Relaxed structures: P6322 SrTa4O11(11-20) on R-3m KPrO2(0001)

1 cell of SrTa4O11(11-20) on 12 of KPrO2(0001), with [1-100] along [11-20]; the film is strained by +2.3% and +1.2% in the plane and −1.3% along its normal. The learned potential PET-MAD placed the film on the substrate, for up to three pairs of terminations. DFT then relaxed up to 6 Å on each side of the interface, with the rest of the substrate held and the rest of the film rigid, and the same atoms of each slab alone.

The interface (36 K, 204 O, 36 Pr, 12 Sr and 48 Ta atoms), relaxed in r2SCAN+rVV10:
336
Lattice="-5.4706 9.4753 0 -10.9412 -6.3169 0 0 0 51.84" pbc="T T F"
K -9.291 -3.26 6.745
K -11.114 -0.102 6.745
K -3.82 -0.102 6.745
K -12.938 3.057 6.745
K -5.644 3.057 6.745
K -7.467 6.215 6.745
O -7.406 -4.274 8.325
O -9.229 -1.116 8.325
O -1.935 -1.116 8.325
O -11.053 2.043 8.325
O -3.759 2.043 8.325
O -5.582 5.201 8.325
O -10.886 -4.178 8.52
O -12.71 -1.019 8.52
O -5.415 -1.019 8.52
O -14.533 2.139 8.52
O -7.239 2.139 8.52
O -9.062 5.298 8.52
Pr -7.294 -2.102 9.478
Pr -9.117 1.057 9.478
Pr -1.823 1.057 9.478
Pr -10.941 4.215 9.478
Pr -3.647 4.215 9.478
Pr -5.47 7.373 9.478
Pr -9.133 -5.269 9.736
Pr -10.957 -2.111 9.736
Pr -3.663 -2.111 9.736
Pr -12.78 1.048 9.736
Pr -5.486 1.048 9.736
Pr -7.309 4.206 9.736
O -5.533 -3.195 10.807
O -7.357 -0.036 10.807
O -0.063 -0.036 10.807
O -9.18 3.122 10.807
O -1.886 3.122 10.807
O -3.71 6.28 10.807
O -9.077 -3.133 10.893
O -10.901 0.026 10.893
O -3.607 0.025 10.893
O -12.724 3.184 10.893
O -5.43 3.184 10.893
O -7.254 6.342 10.893
K -10.941 -4.211 12.719
K -7.294 -4.211 12.719
K -12.765 -1.053 12.719
K -9.118 -1.053 12.719
K -5.471 -1.053 12.719
K -1.824 -1.053 12.719
K -14.588 2.106 12.719
K -10.941 2.106 12.719
K -7.294 2.106 12.719
K -3.647 2.106 12.719
K -9.118 5.264 12.719
K -5.471 5.264 12.719
O -9.118 -5.264 14.607
O -10.941 -2.106 14.607
O -7.294 -2.106 14.607
O -3.647 -2.106 14.607
O -12.765 1.053 14.607
O -9.118 1.053 14.607
O -5.471 1.053 14.607
O -1.823 1.053 14.607
O -10.941 4.211 14.607
O -7.294 4.211 14.607
O -3.647 4.211 14.607
O -5.471 7.37 14.607
Pr -9.118 -3.158 15.822
Pr -5.471 -3.158 15.822
Pr -10.941 0 15.822
Pr -7.294 0 15.822
Pr -3.647 0 15.822
Pr 0 0 15.822
Pr -12.765 3.158 15.822
Pr -9.118 3.158 15.822
Pr -5.471 3.158 15.822
Pr -1.824 3.158 15.822
Pr -7.294 6.317 15.822
Pr -3.647 6.317 15.822
O -10.941 -4.211 17.037
O -7.294 -4.211 17.037
O -12.765 -1.053 17.037
O -9.118 -1.053 17.037
O -5.471 -1.053 17.037
O -1.824 -1.053 17.037
O -14.588 2.106 17.037
O -10.941 2.106 17.037
O -7.294 2.106 17.037
O -3.647 2.106 17.037
O -9.118 5.264 17.037
O -5.471 5.264 17.037
K -9.118 -5.264 18.925
K -10.941 -2.106 18.925
K -7.294 -2.106 18.925
K -3.647 -2.106 18.925
K -12.765 1.053 18.925
K -9.118 1.053 18.925
K -5.471 1.053 18.925
K -1.823 1.053 18.925
K -10.941 4.211 18.925
K -7.294 4.211 18.925
K -3.647 4.211 18.925
K -5.471 7.37 18.925
O -3.69 -0.018 20.742
O -9.112 -3.168 20.782
O -12.706 -3.109 20.819
O -10.952 -0.01 20.802
O -16.336 3.183 20.812
O -12.778 3.151 20.802
O -5.519 3.16 20.764
O -7.319 6.273 20.767
O -5.428 -3.134 20.868
O -14.549 0.017 20.862
O -7.239 0.025 20.857
O -9.072 3.195 20.861
Pr -3.636 2.125 21.898
Pr -7.276 8.429 21.9
Pr -9.09 -1.048 21.962
Pr -10.92 2.116 21.986
Pr -12.744 5.271 21.987
Pr -5.458 5.272 21.973
Pr -10.94 -4.215 22.117
Pr -14.594 2.1 22.149
Pr -12.77 -1.06 22.155
Pr -5.468 -1.051 22.155
Pr -7.296 2.101 22.152
Pr -9.122 5.266 22.154
O -1.88 1.024 23.053
O -5.541 7.345 23.148
O -7.324 -2.146 23.245
O -3.534 -2.041 23.207
O -9.153 1.023 23.164
O -10.983 4.199 23.238
O -3.707 4.162 23.157
O -9.037 -5.21 23.29
O -10.838 -2.077 23.261
O -12.678 1.104 23.264
O -5.365 1.132 23.25
O -7.223 4.251 23.357
K -3.497 0.169 24.844
K -10.814 -0.009 24.899
K -7.179 6.439 24.948
K -9.049 -3.115 24.955
K -12.685 3.189 24.962
K -5.328 3.225 24.959
O -4.008 -2.029 26.206
O -10.447 2.229 26.253
O -7.184 -3.988 26.864
Ta -5.425 -2.893 26.853
O -12.587 -0.249 26.853
O -1.855 0.478 26.87
Ta -8.999 3.079 26.861
O -7.222 4.12 26.872
O -12.668 -3.048 27.017
O -9.933 4.821 27.211
O -9.857 -4.279 27.444
O -4.55 4.488 27.424
Ta -11.741 -4.586 27.626
Ta -13.618 -1.518 27.613
O -8.055 1.509 27.602
O -6.347 -1.428 27.719
O -13.977 2.877 27.776
O -5.907 6.798 27.751
Ta -15.431 1.675 28.232
Ta -8.098 -4.616 28.408
Sr -2.62 -1.394 28.396
Sr -11.782 1.594 28.402
Ta -6.327 4.751 28.427
O -0.25 -0.073 28.662
O -14.18 0.288 28.667
O -10.235 6.653 28.701
O -9.487 3.005 28.754
O -11.812 4.178 29.139
O -8.002 5.462 29.143
O -7.688 -2.993 29.44
O -6.691 3.072 29.389
O -12.058 -4.219 29.478
O -13.291 -1.876 29.468
Ta -8.116 1.615 29.52
Ta -9.944 4.819 29.478
Ta -6.155 -1.693 29.667
O -7.165 0.024 29.873
O -9.324 -5.077 30.074
O -4.512 -0.649 30.101
O -9.866 0.814 30.057
O -5.094 5.263 30.065
O -15.448 1.678 30.18
Ta -10.943 -5.989 30.644
Ta -14.438 -0.087 30.646
O -1.889 -0.32 30.708
O -12.546 0.569 30.702
O -10.716 6.058 30.895
Ta -12.688 -3.034 30.981
O -9.316 3.88 31.032
O -11.178 -1.771 31.147
O -3.263 2.026 31.131
Sr -9.01 -3.032 31.642
O -7.791 1.889 31.595
O -11.357 -4.363 31.726
O -6.703 -1.645 31.657
Ta -10.856 0.133 31.671
Ta -3.578 0.127 31.666
Sr -5.45 3.268 31.651
O -3.081 4.616 31.727
O -9.075 -0.534 32.29
O -5.377 0.8 32.29
O -14.78 0.572 32.44
O -16.083 2.854 32.443
Ta -7.226 0.131 32.513
O -4.028 -1.554 32.648
O -10.424 1.819 32.649
Ta -5.464 -2.912 32.779
Ta -8.984 3.177 32.779
O -7.185 -3.805 33.212
O -12.694 -3.026 33.198
O -12.05 -0.295 33.248
O -7.266 4.069 33.211
O -2.404 0.56 33.25
O -9.962 4.869 33.268
Ta -11.722 -4.721 33.684
Ta -13.669 -1.335 33.685
O -9.823 -4.146 33.821
O -4.629 4.414 33.821
O -6.595 -1.02 34.026
O -7.854 1.279 34.026
Ta -15.43 1.711 33.95
O -13.923 2.978 34.176
O -6.001 6.764 34.178
Ta -8.132 -4.612 34.769
O -5.033 -2.804 34.771
Sr -2.658 -1.462 34.774
O -0.307 -0.078 34.775
O -14.144 0.342 34.773
Sr -11.793 1.727 34.775
O -9.417 3.067 34.77
Ta -6.32 4.882 34.77
O -11.811 4.204 35.371
O -8.112 5.537 35.372
O -12.045 -4.166 35.521
O -13.348 -1.884 35.524
Ta -9.962 4.868 35.594
O -7.689 -2.918 35.73
O -6.763 3.184 35.73
Ta -6.249 -1.561 35.861
Ta -8.2 1.826 35.861
O -9.315 -5.033 36.329
O -4.53 -0.668 36.292
O -7.227 0.132 36.35
O -9.92 0.933 36.293
O -15.429 1.712 36.279
O -5.139 5.298 36.331
Ta -10.933 -6.072 36.766
Ta -14.457 0.016 36.766
O -1.894 -0.323 36.902
O -12.558 0.592 36.902
Ta -12.694 -3.027 37.032
O -9.331 3.718 37.107
O -10.589 6.017 37.107
O -11.187 -1.76 37.257
O -3.266 2.026 37.26
O -11.408 -4.396 37.854
Sr -9.058 -3.01 37.857
O -6.681 -1.671 37.852
Ta -10.867 0.125 37.851
Ta -3.585 0.144 37.852
O -7.769 1.933 37.852
Sr -5.393 3.276 37.855
O -3.042 4.66 37.856
O -9.075 -0.534 38.453
O -5.377 0.8 38.453
O -14.78 0.572 38.602
O -16.083 2.854 38.605
Ta -7.226 0.131 38.676
O -4.028 -1.554 38.811
O -10.424 1.819 38.812
Ta -5.464 -2.912 38.942
Ta -8.984 3.177 38.942
O -7.185 -3.805 39.374
O -12.694 -3.026 39.361
O -12.05 -0.295 39.41
O -2.404 0.56 39.413
O -7.266 4.069 39.373
O -9.962 4.869 39.431
Ta -11.727 -4.774 39.842
Ta -13.658 -1.289 39.845
O -9.841 -4.134 39.992
O -4.607 4.397 39.991
O -6.614 -1.096 40.221
O -7.828 1.346 40.222
Ta -15.43 1.706 40.191
O -13.906 2.972 40.285
O -6.015 6.766 40.287
Ta -8.145 -4.681 40.864
O -4.976 -2.762 40.877
Sr -2.616 -1.482 40.864
Sr -11.834 1.742 40.867
O -9.47 3.018 40.875
Ta -6.301 4.942 40.866
O -0.304 -0.099 40.994
O -14.144 0.361 40.99
O -11.838 4.194 41.513
O -8.08 5.539 41.518
O -13.008 -1.782 41.576
O -1.452 2.045 41.568
O -7.829 -2.929 41.898
O -6.624 3.189 41.896
Ta -9.958 4.864 41.854
Ta -6.301 -1.856 42.048
Ta -8.147 2.11 42.051
O -4.534 -0.577 42.361
O -9.909 0.829 42.353
O -9.301 -5.033 42.466
O -7.225 0.129 42.492
O -5.144 5.287 42.468
O -15.427 1.705 42.553
Ta -12.692 -3.037 43.011
O -9.194 3.6 43.074
O -10.726 6.123 43.075
Ta -10.773 -6.061 43.261
O -10.952 -1.812 43.331
O -3.489 2.057 43.338
Ta -3.659 6.303 43.256
O -1.961 -0.342 43.607
O -12.48 0.591 43.601
Ta -10.726 -0.035 43.72
Ta -3.715 0.281 43.731
O -11.516 -4.201 43.98
O -2.93 4.446 43.985
Sr -9.025 -3.328 44.069
O -6.973 -1.729 44.071
O -7.471 1.985 44.075
Sr -5.418 3.567 44.059
Ta -7.224 0.127 44.386
O -15.463 3.283 44.808
O -4.436 6.459 44.802
O -9.155 -0.135 44.923
O -5.296 0.386 44.927

The strained slab of P6322 SrTa4O11(11-20) alone (132 O, 12 Sr and 48 Ta atoms), relaxed in r2SCAN+rVV10:
192
Lattice="-5.4706 9.4753 0 -10.9412 -6.3169 0 0 0 33.6" pbc="T T F"
O -4.894 -2.356 7.09
O -9.543 2.605 7.126
O -7.061 4.208 8.448
O -7.29 -3.985 8.469
Ta -5.63 -3 8.513
O -12.611 -0.181 8.458
O -1.754 0.482 8.463
Ta -8.726 3.231 8.514
O -12.629 -3.008 8.631
O -9.908 4.843 8.896
O -9.854 -4.284 9.141
O -4.483 4.545 9.116
Ta -13.56 -1.481 9.248
Ta -11.728 -4.549 9.254
O -7.964 1.533 9.305
O -6.381 -1.387 9.42
O -13.946 2.901 9.483
O -5.868 6.825 9.461
Ta -15.391 1.71 9.913
Sr -2.552 -1.338 10.038
Sr -11.764 1.622 10.027
Ta -8.115 -4.589 10.082
Ta -6.232 4.81 10.067
O -0.226 -0.052 10.321
O -14.139 0.325 10.327
O -10.141 6.737 10.301
O -9.548 2.98 10.366
O -11.808 4.239 10.752
O -7.96 5.462 10.751
O -6.674 3.131 11.032
O -12.061 -4.207 11.123
O -7.662 -2.966 11.094
O -13.229 -1.826 11.116
Ta -9.897 4.855 11.075
Ta -8.101 1.671 11.165
Ta -6.106 -1.646 11.285
O -7.133 0.077 11.614
O -9.311 -5.042 11.742
O -4.472 -0.588 11.739
O -9.847 0.816 11.704
O -5.047 5.292 11.725
O -15.41 1.709 11.848
Ta -10.93 -5.96 12.29
Ta -14.385 -0.06 12.292
O -12.507 0.613 12.341
O -1.864 -0.305 12.351
O -10.671 6.089 12.52
Ta -12.653 -3.003 12.614
O -9.269 3.892 12.654
O -11.144 -1.747 12.797
O -3.236 2.059 12.783
Sr -8.966 -2.99 13.278
O -6.664 -1.631 13.316
Ta -10.809 0.161 13.299
Ta -3.558 0.166 13.305
O -7.75 1.932 13.269
Sr -5.431 3.293 13.28
O -11.329 -4.335 13.37
O -3.045 4.643 13.37
O -9.041 -0.506 13.929
O -5.342 0.827 13.929
O -14.745 0.599 14.078
O -16.048 2.882 14.081
Ta -7.192 0.159 14.152
O -3.993 -1.526 14.287
O -10.39 1.847 14.288
Ta -5.43 -2.884 14.418
Ta -8.95 3.205 14.418
O -12.659 -2.998 14.837
O -7.231 4.097 14.849
O -7.15 -3.777 14.85
O -12.015 -0.267 14.886
O -2.37 0.588 14.889
O -9.927 4.897 14.907
Ta -11.687 -4.693 15.323
Ta -13.634 -1.307 15.323
O -9.788 -4.118 15.459
O -4.594 4.442 15.459
Ta -15.395 1.739 15.589
O -6.561 -0.992 15.664
O -7.819 1.307 15.664
O -13.888 3.006 15.815
O -5.966 6.792 15.817
Ta -8.097 -4.585 16.408
O -4.998 -2.776 16.409
Sr -2.623 -1.434 16.413
O -0.272 -0.05 16.413
O -14.109 0.37 16.412
Sr -11.759 1.755 16.414
O -9.382 3.095 16.409
Ta -6.286 4.91 16.409
O -11.776 4.232 17.01
O -8.077 5.565 17.01
O -12.01 -4.138 17.16
O -13.313 -1.856 17.163
Ta -9.927 4.896 17.233
O -7.654 -2.89 17.369
O -6.728 3.212 17.368
Ta -6.214 -1.533 17.5
Ta -8.165 1.854 17.499
O -4.496 -0.64 17.93
O -9.886 0.96 17.932
O -15.395 1.74 17.918
O -9.28 -5.005 17.968
O -7.192 0.16 17.988
O -5.105 5.326 17.97
Ta -10.899 -6.044 18.405
Ta -14.422 0.044 18.404
O -1.859 -0.295 18.541
O -12.523 0.62 18.541
Ta -12.66 -2.999 18.67
O -9.296 3.746 18.746
O -10.555 6.045 18.746
O -11.153 -1.732 18.896
O -3.231 2.054 18.898
O -11.374 -4.368 19.493
Sr -9.024 -2.983 19.495
O -6.647 -1.643 19.491
Ta -10.832 0.153 19.489
Ta -3.55 0.172 19.49
O -7.734 1.961 19.491
Sr -5.358 3.304 19.494
O -3.007 4.688 19.494
O -9.041 -0.506 20.091
O -5.342 0.827 20.092
O -14.745 0.599 20.241
O -16.048 2.882 20.244
Ta -7.192 0.159 20.314
O -3.993 -1.526 20.45
O -10.39 1.847 20.45
Ta -5.43 -2.884 20.581
Ta -8.95 3.205 20.581
O -7.15 -3.777 21.013
O -12.659 -2.998 20.999
O -12.015 -0.267 21.049
O -7.231 4.097 21.012
O -2.37 0.588 21.052
O -9.927 4.897 21.07
Ta -11.692 -4.746 21.481
Ta -13.623 -1.261 21.484
O -9.807 -4.106 21.631
O -4.573 4.425 21.63
Ta -15.395 1.734 21.83
O -6.58 -1.068 21.859
O -7.793 1.374 21.861
O -13.872 3 21.923
O -5.981 6.794 21.926
Ta -8.11 -4.653 22.502
O -4.941 -2.734 22.515
Sr -2.581 -1.454 22.502
Sr -11.8 1.77 22.505
O -9.436 3.046 22.514
Ta -6.267 4.97 22.504
O -0.269 -0.071 22.633
O -14.11 0.389 22.629
O -12.973 -1.754 23.215
O -1.417 2.072 23.207
O -11.804 4.222 23.152
O -8.045 5.567 23.156
O -7.794 -2.901 23.537
O -6.589 3.217 23.535
Ta -9.923 4.892 23.493
Ta -6.266 -1.828 23.687
Ta -8.112 2.138 23.689
O -4.5 -0.549 24
O -9.874 0.857 23.992
O -9.267 -5.005 24.105
O -7.19 0.156 24.131
O -5.109 5.314 24.106
O -15.392 1.733 24.192
Ta -12.658 -3.009 24.65
O -9.159 3.628 24.712
O -10.691 6.151 24.713
Ta -10.738 -6.033 24.899
Ta -14.565 0.014 24.894
O -10.917 -1.784 24.97
O -3.454 2.085 24.977
O -1.926 -0.314 25.246
O -12.445 0.619 25.239
Ta -10.692 -0.007 25.358
Ta -3.681 0.309 25.37
O -11.481 -4.173 25.619
O -2.895 4.474 25.624
Sr -8.99 -3.3 25.707
O -6.939 -1.701 25.71
O -7.437 2.013 25.714
Sr -5.383 3.595 25.698
Ta -7.189 0.155 26.025
O -15.428 3.311 26.446
O -4.402 6.487 26.441
O -9.12 -0.107 26.561
O -5.261 0.414 26.566

The interface (36 K, 204 O, 36 Pr, 12 Sr and 48 Ta atoms), relaxed in r2SCAN+rVV10:
336
Lattice="-5.4706 9.4753 0 -10.9412 -6.3169 0 0 0 53.76" pbc="T T F"
K -9.291 -3.26 7.267
K -11.114 -0.102 7.267
K -3.82 -0.102 7.267
K -12.938 3.057 7.267
K -5.644 3.057 7.267
K -7.467 6.215 7.267
O -7.406 -4.274 8.847
O -9.229 -1.116 8.847
O -1.935 -1.116 8.847
O -11.053 2.043 8.847
O -3.759 2.043 8.847
O -5.582 5.201 8.847
O -10.886 -4.178 9.043
O -12.71 -1.019 9.043
O -5.415 -1.019 9.043
O -14.533 2.139 9.043
O -7.239 2.139 9.043
O -9.062 5.298 9.043
Pr -7.294 -2.102 10
Pr -9.117 1.057 10
Pr -1.823 1.057 10
Pr -10.941 4.215 10
Pr -3.647 4.215 10
Pr -5.47 7.373 10
Pr -9.133 -5.269 10.258
Pr -10.957 -2.111 10.258
Pr -3.663 -2.111 10.258
Pr -12.78 1.048 10.258
Pr -5.486 1.048 10.258
Pr -7.309 4.206 10.258
O -5.533 -3.195 11.329
O -7.357 -0.036 11.329
O -0.063 -0.036 11.329
O -9.18 3.122 11.329
O -1.886 3.122 11.329
O -3.71 6.28 11.329
O -9.077 -3.133 11.415
O -10.901 0.026 11.415
O -3.607 0.025 11.415
O -12.724 3.184 11.415
O -5.43 3.184 11.415
O -7.254 6.342 11.415
K -10.941 -4.211 13.241
K -7.294 -4.211 13.241
K -12.765 -1.053 13.241
K -9.118 -1.053 13.241
K -5.471 -1.053 13.241
K -1.824 -1.053 13.241
K -14.588 2.106 13.241
K -10.941 2.106 13.241
K -7.294 2.106 13.241
K -3.647 2.106 13.241
K -9.118 5.264 13.241
K -5.471 5.264 13.241
O -9.118 -5.264 15.129
O -10.941 -2.106 15.129
O -7.294 -2.106 15.129
O -3.647 -2.106 15.129
O -12.765 1.053 15.129
O -9.118 1.053 15.129
O -5.471 1.053 15.129
O -1.823 1.053 15.129
O -10.941 4.211 15.129
O -7.294 4.211 15.129
O -3.647 4.211 15.129
O -5.471 7.37 15.129
Pr -9.118 -3.158 16.344
Pr -5.471 -3.158 16.344
Pr -10.941 0 16.344
Pr -7.294 0 16.344
Pr -3.647 0 16.344
Pr 0 0 16.344
Pr -12.765 3.158 16.344
Pr -9.118 3.158 16.344
Pr -5.471 3.158 16.344
Pr -1.824 3.158 16.344
Pr -7.294 6.317 16.344
Pr -3.647 6.317 16.344
O -10.941 -4.211 17.559
O -7.294 -4.211 17.559
O -12.765 -1.053 17.559
O -9.118 -1.053 17.559
O -5.471 -1.053 17.559
O -1.824 -1.053 17.559
O -14.588 2.106 17.559
O -10.941 2.106 17.559
O -7.294 2.106 17.559
O -3.647 2.106 17.559
O -9.118 5.264 17.559
O -5.471 5.264 17.559
K -9.118 -5.264 19.447
K -10.941 -2.106 19.447
K -7.294 -2.106 19.447
K -3.647 -2.106 19.447
K -12.765 1.053 19.447
K -9.118 1.053 19.447
K -5.471 1.053 19.447
K -1.823 1.053 19.447
K -10.941 4.211 19.447
K -7.294 4.211 19.447
K -3.647 4.211 19.447
K -5.471 7.37 19.447
O -9.154 -3.176 21.266
O -10.995 -0.008 21.264
O -3.691 -0.008 21.281
O -12.813 3.155 21.272
O -5.507 3.156 21.287
O -7.336 6.294 21.293
O -10.876 -6.265 21.366
O -12.705 -3.103 21.376
O -5.393 -3.109 21.4
O -14.536 0.052 21.385
O -7.208 0.057 21.367
O -9.046 3.227 21.382
Pr -9.102 -1.026 22.394
Pr -1.808 -1.035 22.423
Pr -10.937 2.138 22.429
Pr -3.63 2.128 22.448
Pr -7.28 -4.191 22.458
Pr -5.46 5.29 22.468
Pr -10.944 -4.198 22.675
Pr -12.772 -1.036 22.69
Pr -5.47 -1.038 22.701
Pr -14.598 2.121 22.68
Pr -7.293 2.119 22.671
Pr -9.119 5.275 22.721
O -7.366 -2.124 23.618
O -9.179 1.041 23.568
O -1.885 1.022 23.641
O -11.012 4.175 23.677
O -3.719 4.181 23.677
O -5.543 7.355 23.658
O -9.011 -5.167 23.812
O -10.826 -2.01 23.785
O -3.512 -2.014 23.823
O -12.653 1.138 23.801
O -5.334 1.14 23.842
O -7.174 4.293 23.857
K -8.995 -2.893 25.391
K -3.391 0.05 25.431
K -10.658 0.167 25.38
K -5.357 3.241 25.422
K -12.661 3.231 25.466
K -7.127 6.528 25.518
O -8.309 -0.214 26.735
O -11.136 1.913 27.483
O -5.28 -2.041 27.61
O -11.007 4.652 27.6
O -8.447 -3.599 28.055
O -1.472 -0.8 28.093
O -8.038 3.462 28.115
Ta -6.45 -3.252 28.219
Ta -10.01 3.132 28.208
Ta -8.291 -0.112 28.473
O -9.9 -1.354 28.66
O -6.708 1.128 28.694
Sr -11.993 -0.063 29.071
Sr -4.558 -0.114 29.066
O -3.352 4.94 29.111
Ta -9.966 -3.227 29.248
O -7.177 -1.538 29.217
O -9.398 1.354 29.196
O -2.425 1.339 29.261
Ta -6.6 2.966 29.35
O -11.929 -2.669 29.52
O -4.681 2.563 29.497
O -10.609 -5.045 29.609
Ta -1.124 -0.214 29.698
Ta -2.771 3.05 30.035
O -10.375 3.507 30.02
O -6.057 4.793 29.953
O -11.624 5.804 30.026
O -5.39 7.634 30.079
Ta -4.467 5.952 30.324
O -2.758 -0.988 30.641
O -13.735 0.711 30.711
O -9.011 -2.912 30.797
O -8.341 -0.12 30.886
O -7.558 2.627 30.899
Ta -7.253 -1.728 31.243
Ta -9.333 1.55 31.236
O -5.433 -1.133 31.277
O -11.154 0.996 31.287
O -3.596 4.294 31.49
O -2.173 2.176 31.648
Ta -11.021 4.668 31.574
O -12.54 3.398 31.699
O -9.526 5.943 31.725
Ta -3.684 -1.629 32.248
O -0.63 0.088 32.183
O -5.028 6.102 32.242
Sr -9.277 -4.899 32.298
O -6.871 -3.44 32.289
Ta -12.883 1.52 32.277
O -9.726 3.293 32.292
Sr -7.373 4.736 32.308
O -14.652 2.157 32.86
O -7.403 7.17 32.875
O -7.602 -1.233 33.075
O -8.98 1.087 33.072
Ta -5.593 7.903 33.142
O -13.295 -0.189 33.23
O -3.294 0.066 33.199
Ta -1.848 1.416 33.374
Ta -3.799 4.803 33.374
O -11.071 -4.008 33.805
O -4.914 -2.056 33.842
O -11.68 1.958 33.845
O -5.52 3.909 33.806
O -11.029 4.688 33.792
O -2.826 3.109 33.863
Ta -6.533 -3.095 34.279
Ta -10.057 2.993 34.279
O -8.434 -3.663 34.415
O -8.157 3.569 34.415
Ta -8.294 -0.05 34.545
O -4.93 6.695 34.62
O -6.189 8.994 34.62
O -9.806 -1.314 34.773
O -6.787 1.217 34.771
Ta -10.126 -3.196 35.365
O -7.008 -1.419 35.368
Sr -11.934 -0.064 35.369
Sr -4.658 -0.034 35.37
O -9.583 1.32 35.369
O -2.281 1.306 35.365
Ta -6.467 3.102 35.364
O -3.368 4.91 35.365
O -11.917 -2.541 35.966
O -4.675 2.443 35.966
O -10.38 3.549 36.115
O -11.682 5.831 36.119
Ta -2.826 3.108 36.189
O -10.568 -4.894 36.324
O -6.024 4.796 36.325
Ta -1.064 0.065 36.455
Ta -4.584 6.154 36.455
O -8.945 -2.78 36.926
O -2.784 -0.828 36.888
O -8.294 -0.049 36.874
O -13.806 0.729 36.886
O -7.65 2.682 36.924
O -5.561 7.846 36.944
Ta -7.321 -1.744 37.36
Ta -9.268 1.642 37.361
O -5.422 -1.169 37.496
O -11.169 1.074 37.497
Ta -11.029 4.688 37.626
O -2.195 1.957 37.702
O -3.454 4.256 37.702
O -12.541 3.424 37.854
O -9.522 5.954 37.852
Ta -3.731 -1.636 38.445
O -0.633 0.173 38.447
Ta -12.861 1.542 38.446
O -9.743 3.318 38.449
O -5.016 6.044 38.447
Sr -9.198 -4.802 38.45
O -6.848 -3.418 38.45
Sr -7.393 4.704 38.451
O -14.652 2.197 39.048
O -7.41 7.181 39.047
O -7.644 -1.189 39.197
O -8.947 1.093 39.2
Ta -5.561 7.845 39.27
O -13.304 -0.156 39.406
O -3.289 0.059 39.406
Ta -1.848 1.416 39.537
Ta -3.799 4.803 39.537
O -11.071 -4.008 39.968
O -4.914 -2.056 40.005
O -11.68 1.958 40.008
O -2.826 3.109 40.026
O -5.52 3.909 39.969
O -11.029 4.688 39.955
Ta -6.533 -3.095 40.442
Ta -10.057 2.993 40.442
O -8.434 -3.663 40.578
O -8.157 3.569 40.578
Ta -8.294 -0.05 40.708
O -4.905 6.683 40.767
O -6.208 9.003 40.77
O -9.826 -1.327 40.902
O -6.766 1.231 40.901
Ta -10.063 -3.135 41.527
O -7.021 -1.425 41.535
Sr -4.782 -0.116 41.546
Sr -11.808 0.015 41.544
O -9.569 1.327 41.54
O -2.332 1.274 41.508
Ta -6.527 3.039 41.525
O -3.315 4.939 41.51
O -11.924 -2.546 42.093
O -4.666 2.447 42.091
O -10.629 3.513 42.187
O -11.442 5.863 42.189
Ta -2.824 3.105 42.255
O -10.534 -4.938 42.527
Ta -1.028 0.205 42.537
O -6.056 4.839 42.525
Ta -4.618 6.01 42.536
O -2.826 -0.917 43.028
O -13.761 0.813 43.031
O -5.556 7.845 42.991
O -9.021 -2.847 43.112
O -8.291 -0.051 43.064
O -7.568 2.746 43.112
Ta -11.031 4.683 43.729
Ta -7.469 -1.762 43.841
Ta -9.113 1.653 43.842
O -2.126 1.965 43.763
O -3.518 4.246 43.764
O -5.435 -1.117 44.063
O -11.149 1.011 44.062
O -12.563 3.314 44.326
O -9.496 6.055 44.312
Ta -3.666 -1.55 44.544
O -0.788 0.098 44.529
Ta -12.918 1.441 44.548
O -4.861 6.11 44.529
O -6.82 -3.611 44.587
O -9.769 3.505 44.583
Sr -9.14 -4.639 44.928
Sr -7.451 4.53 44.927
Ta -5.558 7.84 44.954
O -8.216 -1.51 45.379
O -8.374 1.41 45.386
O -14.797 2.182 45.476
O -7.269 7.185 45.471
Ta -2.027 1.472 45.622
Ta -3.618 4.737 45.623
O -13.357 -0.061 45.788
O -3.231 -0.043 45.787
O -2.818 3.106 46.206
O -11.391 -4.689 46.446
O -5.195 4.58 46.447
